Relaxed structures from a DFT study of an N vacancy near the interface of Si3N4 on Si(001)

They can include metastable forms and reference structures, such as a clean host or a free molecule. Learned potentials proposed many of the starting structures, and made any amorphous part.

A periodic cell (H36N143Si326, charge -1), relaxed in HSE06:
505
Lattice="11.5491 11.5491 0 -11.5491 11.5491 0 0.5542 0.4135 28.1478" pbc="T T T"
Si -4.993 8.941 0.029
N -4.679 15.125 0.013
N 6.869 15.066 0.043
N -0.136 4.996 0.09
Si 6.539 8.922 0.067
N -4.997 10.628 0.126
N -0.125 16.557 0.111
H 0.076 5.977 0.221
N 6.494 10.61 0.215
H 0.089 17.54 0.228
N -7.504 15.509 0.454
N 4.05 15.483 0.469
N -7.399 11.776 0.565
N 4.136 11.78 0.577
Si -1.84 12.005 0.801
Si 9.723 11.986 0.799
Si -1.854 20.056 0.912
Si -1.614 4.539 0.98
Si -1.833 8.472 0.963
Si -1.626 16.115 0.969
Si 2.489 3.465 1.12
Si 2.495 15.008 1.148
Si -9.016 11.519 1.202
Si 2.534 11.521 1.239
Si 5.645 15.344 1.222
Si -5.902 15.366 1.199
Si 2.817 19.267 1.345
Si 2.809 7.719 1.359
Si -5.914 11.41 1.405
Si 5.587 11.411 1.465
Si -6.338 7.831 1.554
Si 5.197 7.82 1.581
Si -1.6 2.359 2.216
Si -1.59 13.923 2.213
Si 2.124 5.652 2.349
Si 2.128 17.205 2.35
Si -1.771 6.383 2.368
Si -1.775 17.96 2.351
Si -5.659 5.805 2.513
Si -1.919 10.204 2.485
Si 9.634 10.199 2.48
Si -5.661 17.351 2.523
Si -9.392 9.643 2.566
Si 2.158 9.639 2.591
Si -5.56 13.47 2.557
Si 5.975 13.468 2.599
Si -9.289 13.354 2.679
Si 2.262 13.356 2.711
Si -5.838 9.679 2.93
Si 5.689 9.667 2.967
Si 0.184 6.05 3.705
Si -3.521 13.712 3.72
Si 8.026 13.707 3.734
Si 0.179 17.607 3.694
Si 0.198 2.143 3.778
Si -3.669 6.049 3.771
Si 0.093 9.881 3.775
Si 0.194 13.703 3.789
Si -3.663 17.605 3.767
Si 0.098 21.428 3.766
Si 3.963 5.763 3.893
Si 3.968 17.318 3.89
Si -3.728 9.849 3.954
Si 7.819 9.849 3.951
Si -7.41 13.477 4.038
Si 4.132 13.48 4.075
Si -7.717 9.737 4.215
Si 3.818 9.724 4.253
Si -3.623 4.079 5.123
Si 0.178 4.102 5.11
Si 0.165 7.921 5.147
Si -3.621 15.631 5.114
Si 0.176 15.663 5.112
Si 0.168 19.472 5.143
Si 0.165 0.223 5.191
Si -3.697 7.886 5.242
Si 7.852 7.887 5.243
Si -3.659 11.821 5.225
Si 0.161 11.776 5.197
Si 7.892 11.814 5.231
Si 3.94 7.685 5.334
Si -7.508 15.467 5.302
Si 4.041 15.48 5.313
Si 3.947 19.251 5.314
Si -7.547 11.674 5.486
Si 3.999 11.669 5.51
Si -1.723 4.054 6.52
Si -1.726 15.608 6.519
Si 2.059 4.027 6.567
Si -5.622 7.839 6.599
Si 2.014 7.838 6.627
Si 5.928 7.836 6.604
Si -1.742 7.856 6.558
Si -1.744 11.729 6.602
Si 9.811 11.728 6.602
Si -5.532 15.58 6.559
Si 2.055 15.586 6.57
Si 6.017 15.581 6.568
Si -1.74 19.409 6.555
Si 2.022 19.396 6.616
Si -5.541 11.736 6.683
Si 6.012 11.732 6.692
Si -9.537 11.753 6.686
Si 2.006 11.753 6.697
Si -1.739 2.148 7.922
Si -1.737 5.944 7.942
Si -1.74 13.699 7.919
Si -1.74 17.498 7.941
Si 2.036 2.151 7.991
Si -5.584 5.934 7.965
Si 2.05 5.925 7.972
Si 5.965 5.928 7.966
Si -9.482 9.77 7.976
Si -5.58 9.757 7.976
Si -1.745 9.767 7.954
Si 2.065 9.766 7.981
Si 5.973 9.753 7.982
Si 9.808 9.769 7.955
Si -5.575 13.696 7.98
Si 2.036 13.706 7.992
Si 5.979 13.694 7.985
Si 2.053 17.484 7.969
Si -3.662 5.943 9.316
Si 0.159 5.925 9.349
Si 4.007 5.954 9.299
Si -3.667 9.738 9.341
Si 7.888 9.743 9.345
Si -7.532 9.776 9.31
Si 4.018 9.772 9.311
Si -7.542 13.704 9.298
Si -3.643 13.699 9.316
Si 4.009 13.702 9.296
Si 7.909 13.698 9.324
Si -3.664 17.499 9.319
Si 0.158 17.485 9.344
Si 4.008 17.506 9.297
Si 0.135 2.148 9.355
Si 0.165 9.743 9.356
Si 0.134 13.7 9.352
Si 0.168 21.297 9.357
Si -7.534 11.737 10.601
Si -3.659 11.733 10.604
Si 0.166 11.724 10.63
Si 4.018 11.734 10.598
Si 7.896 11.734 10.614
Si 11.715 11.725 10.636
Si -3.668 4.063 10.725
Si 3.992 4.064 10.693
Si -3.675 7.814 10.74
Si 4.021 7.849 10.71
Si 7.878 7.825 10.746
Si -3.671 15.613 10.717
Si 0.166 15.61 10.744
Si 4.009 15.613 10.687
Si 4.011 19.399 10.708
Si 0.163 4.054 10.755
Si 0.179 7.815 10.752
Si 0.176 19.371 10.755
Si -5.598 11.77 11.925
Si 5.95 11.772 11.927
Si -1.752 11.671 11.968
Si 9.802 11.676 11.984
Si -9.445 11.76 11.966
Si 2.105 11.753 11.958
Si -5.635 15.631 12.047
Si -1.753 4.063 12.105
Si 2.104 4.066 12.115
Si -5.627 7.821 12.099
Si -1.752 7.779 12.112
Si 2.121 7.827 12.127
Si 5.931 7.843 12.11
Si -1.753 15.621 12.091
Si 2.117 15.623 12.091
Si 5.922 15.623 12.061
Si -1.751 19.346 12.122
Si 2.113 19.389 12.133
Si -5.563 9.86 13.271
Si 2.081 9.856 13.332
Si 5.996 9.886 13.298
Si -1.742 13.609 13.267
Si 9.808 13.608 13.295
Si -5.671 13.671 13.319
Si 5.898 13.661 13.335
Si 2.067 21.42 13.345
Si 2.128 2.093 13.387
Si -1.752 9.756 13.355
Si 9.802 9.769 13.38
Si 2.15 13.651 13.354
Si -1.743 5.913 13.601
Si 2.141 5.927 13.607
Si 5.894 5.918 13.552
Si -1.744 17.467 13.592
Si 2.152 17.472 13.592
Si 5.885 17.459 13.57
Si -3.695 13.57 14.528
Si 0.161 2.013 14.65
Si -7.492 10.008 14.559
Si 4.053 10.027 14.574
Si 7.864 13.536 14.567
Si 0.182 13.572 14.592
Si -3.683 9.732 14.68
Si 0.162 9.777 14.709
Si 7.878 9.784 14.718
Si 0.16 21.363 14.749
Si -7.525 13.731 14.804
Si 4.029 13.741 14.795
Si -3.732 5.836 14.928
Si -3.732 17.401 14.921
Si 0.215 5.912 14.998
Si 0.228 17.461 14.966
Si 4.042 5.93 15.098
Si 4.026 17.476 15.122
Si -3.697 11.719 15.919
Si -7.436 8.226 15.985
Si 4.127 8.22 15.967
Si 0.101 11.723 16.015
Si 7.934 11.738 16.037
Si 0.186 3.792 16.144
Si 7.785 7.883 16.138
Si 11.61 11.74 16.123
Si -7.533 11.794 16.117
Si 4.031 11.831 16.131
Si -3.677 15.289 16.078
Si 0.18 15.337 16.097
Si 7.862 15.275 16.082
Si -3.772 7.859 16.151
Si 0.289 7.977 16.238
Si 0.334 19.511 16.206
Si -7.534 15.384 16.554
Si 4 15.355 16.578
H -1.932 9.8 17.125
H 9.711 9.791 17.102
Si -1.75 19.84 17.227
Si -1.767 3.161 17.307
Si -1.801 8.31 17.306
Si -1.858 12.223 17.272
Si -1.744 14.695 17.277
Si 2.355 8.674 17.384
Si -5.519 11.69 17.378
Si 6.048 11.701 17.401
Si -9.538 11.78 17.404
Si 2.003 11.787 17.389
Si 2.352 20.242 17.416
Si -5.64 8.519 17.466
Si 5.913 8.537 17.46
Si 9.74 12.252 17.551
Si -5.376 14.757 17.639
Si 1.888 3.314 17.745
Si 6.171 14.765 17.666
Si 1.817 14.859 17.738
N -5.453 10.122 18.168
N 6.084 10.129 18.172
N 2.119 10.243 18.243
N -9.507 10.238 18.274
N -5.272 13.09 18.444
N -9.707 13.232 18.43
N 2.759 7.418 18.532
N 6.278 13.107 18.474
N 1.633 13.187 18.469
N 2.778 18.979 18.545
N -5.898 7.367 18.742
N 5.637 7.361 18.709
N -1.814 4.082 18.837
H -5.184 6.647 18.795
H 6.386 6.688 18.823
H 6.879 10.069 18.835
H 0.036 7.186 18.881
H -4.714 10.087 18.877
N -1.736 15.523 18.871
N -4.892 15.863 18.945
N 1.336 16.065 18.949
H 0.066 18.767 18.861
N 1.331 4.429 19.023
N 6.629 15.89 18.962
N 4.014 5.091 19.429
Si 4.172 6.822 19.388
N -0.398 9.877 19.418
Si -1.605 11.135 19.383
N 4.011 16.644 19.447
Si 4.174 18.379 19.415
Si 1.353 7.336 19.534
Si 1.365 18.915 19.544
Si -1.761 20.177 19.509
Si -1.699 8.695 19.618
Si -3.346 4.095 19.7
Si -0.282 4.151 19.721
Si 9.873 11.145 19.747
Si -3.316 15.584 19.669
N -0.514 21.386 19.652
Si 0.702 1.181 19.78
Si 1.26 10.151 19.774
Si -0.215 15.777 19.763
Si 1.153 21.746 19.831
N 8.585 9.849 19.867
Si 0.794 12.907 20.033
N -2.769 10.053 20.122
N -0.862 12.403 20.199
Si -5.123 13.226 20.205
Si 6.425 13.237 20.233
Si -6.176 15.841 20.181
Si 5.354 15.833 20.208
Si 2.469 4.906 20.266
Si 2.461 16.461 20.27
H -1.485 13.178 20.392
N 0.149 2.656 20.493
N 1.644 8.736 20.534
N 1.666 20.309 20.536
N -3.701 14.131 20.602
N -6.421 14.247 20.702
N 5.1 14.234 20.727
N 7.79 14.221 20.654
N 0.515 14.455 20.658
N 1.741 6.342 20.818
N 1.609 11.535 20.793
N 1.735 17.9 20.82
H -7.557 10.2 20.899
H 3.994 10.258 20.866
N -10.001 11.539 20.888
N -2.313 19.182 20.855
N -2.206 7.744 20.996
H -5.392 8.662 21.044
N -3.156 5.068 21.125
H 5.936 8.542 21.122
N -3.152 16.544 21.09
N -0.579 4.976 21.239
N 4.156 7.169 21.165
N 4.152 18.72 21.191
N 9.549 11.833 21.305
H 9.618 12.847 21.332
N -0.599 16.584 21.275
Si 8.239 9.07 21.368
Si 2.583 7.729 21.518
N -5.532 12.108 21.506
N 6.01 12.087 21.508
Si 2.576 19.295 21.532
H -5.029 5.774 21.602
Si -3.168 9.201 21.6
H -5.005 17.308 21.604
Si -1.903 6.118 21.693
N 6.54 9.138 21.685
N -4.895 9.221 21.734
N 5.776 16.642 21.677
N -5.77 16.65 21.65
Si -1.965 17.675 21.657
N 3.096 4.371 21.799
N 3.084 15.934 21.816
N -7.535 10.393 21.9
N 3.985 10.395 21.876
Si -0.333 3.365 21.96
Si -0.29 15.01 22.045
Si -3.221 15.094 21.986
Si 8.266 15.163 22.04
Si 4.288 5.702 22.193
Si -8.87 11.479 22.24
Si 2.659 11.475 22.223
Si -6.632 13.339 22.157
Si 4.909 13.311 22.179
Si 4.282 17.257 22.212
Si 5.704 10.533 22.268
Si -5.826 10.57 22.288
N -8.335 13.124 22.369
N 3.189 13.117 22.381
N -1.745 14.273 22.381
H 0.054 20.28 22.41
N -1.811 2.812 22.453
H 0.045 8.736 22.473
H 11.556 11.622 22.607
Si 2.528 3.095 22.816
H -0.529 11.594 22.814
Si 2.523 14.654 22.834
N 8.994 9.582 22.887
N -0.236 7.948 23.042
Si 9.445 11.3 22.95
N -0.265 19.539 23.025
N 0.834 3.022 23.129
N 2.412 8.088 23.103
N 2.399 19.635 23.126
N -2.563 9.53 23.234
N 0.839 14.595 23.222
N -2.231 6.392 23.433
N -2.293 18.033 23.38
N 11.085 11.608 23.514
N -3.509 15.367 23.697
Si -1.789 19.761 23.719
Si -1.721 8.068 23.83
N 2.091 10.843 23.795
N -9.4 10.862 23.836
N -0.655 11.534 23.822
N 5.49 13.522 23.834
N -6.078 13.584 23.816
N 7.958 15.346 23.765
N 4.23 5.951 23.898
Si 1.115 7.425 23.924
N 8.324 12.412 23.855
N -3.314 12.489 23.878
Si -2.423 13.958 23.913
N 4.232 17.5 23.922
Si 1.072 19.002 23.927
N -5.486 10.81 24.006
N 6.072 10.764 23.976
Si 9.09 13.959 23.965
N 1.384 5.788 24.073
N 1.366 17.364 24.127
H 4.416 7.931 24.238
Si -2.312 11.072 24.187
Si 2.658 9.256 24.305
H 4.396 19.459 24.296
Si 2.648 20.815 24.319
N 3.089 3.527 24.359
Si 6.668 12.336 24.416
Si -4.95 12.42 24.45
N 3.116 15.072 24.368
Si -3.139 16.911 24.447
Si -3.141 5.314 24.502
H 0.616 5.264 24.474
H 0.614 16.838 24.557
Si 2.846 5.202 24.729
N -7.277 8.821 24.729
N 4.279 8.826 24.694
Si 2.841 16.751 24.745
Si 0.801 23.135 24.71
Si 0.457 2.764 24.777
Si 0.808 11.547 24.771
Si 0.456 14.296 24.845
N -4.487 6.293 24.904
N -4.502 17.863 24.861
Si 5.504 5.653 25.004
Si 5.511 17.18 25.018
N -1.237 2.506 25.076
N -1.251 14.075 25.077
Si -7.068 14.347 25.053
Si 4.503 14.321 25.059
N 1.397 8.439 25.312
Si -6.001 9.764 25.288
Si 5.537 9.77 25.291
N 1.316 20.053 25.299
N -1.601 20.251 25.433
N 1.329 1.518 25.477
N 1.317 13.036 25.534
N -1.448 8.395 25.553
N -6.311 15.701 25.773
N 5.258 15.675 25.785
N 0.423 4.096 25.861
N -2.738 10.826 25.862
N 0.417 15.632 25.911
N -2.411 4.867 26.032
N -2.407 16.476 25.986
N 0.347 10.72 26.143
N 0.205 22.388 26.085
N 6.623 12.423 26.171
N -4.963 12.55 26.192
Si -1.232 15.299 26.242
Si -0.001 20.706 26.169
Si -1.202 3.714 26.252
N -4.564 8.827 26.293
N 6.941 8.9 26.268
Si 0.111 9.044 26.25
Si 8.716 9.557 26.342
N -7.603 13.28 26.297
N 3.96 13.275 26.32
Si 6.79 7.114 26.403
Si -2.729 9.215 26.356
N 2.828 5.349 26.472
Si -4.77 7.06 26.456
N -6.781 10.575 26.536
N 4.703 10.57 26.517
N 2.832 16.871 26.489
N 5.217 6.53 26.551
N 5.206 18.048 26.571
H 3.953 10.051 26.948
Si -9.228 13.273 26.895
Si 2.335 13.262 26.939
H -7.523 10.051 26.977
Si -3.545 11.927 27.037
Si 5.052 12.149 27.001
Si -6.502 12.182 26.994
Si 1.434 4.572 27.132
Si 4.455 5.079 27.054
Si 7.992 11.779 27.092
Si 4.457 16.589 27.066
Si 1.437 16.113 27.167
H -1.229 3.233 27.638
H -1.318 14.818 27.623
Si -2.955 5.065 27.689
N -3.749 6.566 27.705
Si -2.959 16.678 27.653
N -3.737 18.185 27.654
Si 0.445 11.08 27.819
N 9.074 12.763 27.837
Si 0.429 22.668 27.778
N 2.079 3.182 27.909
N -9.512 11.884 27.942
N -2.517 12.869 27.907
N 2.083 14.723 27.942
H -3.089 18.929 27.923
N 0.002 20.863 27.945
N 8.821 9.025 28.034
N 0.047 9.257 28.018
N 2.032 11.885 27.996
H -3.157 7.299 28.083
H 2.991 8.316 28.076
N -2.71 8.99 28.064
H 7.726 14.507 28.097
H -3.791 14.572 28.091
H 2.986 19.857 28.063
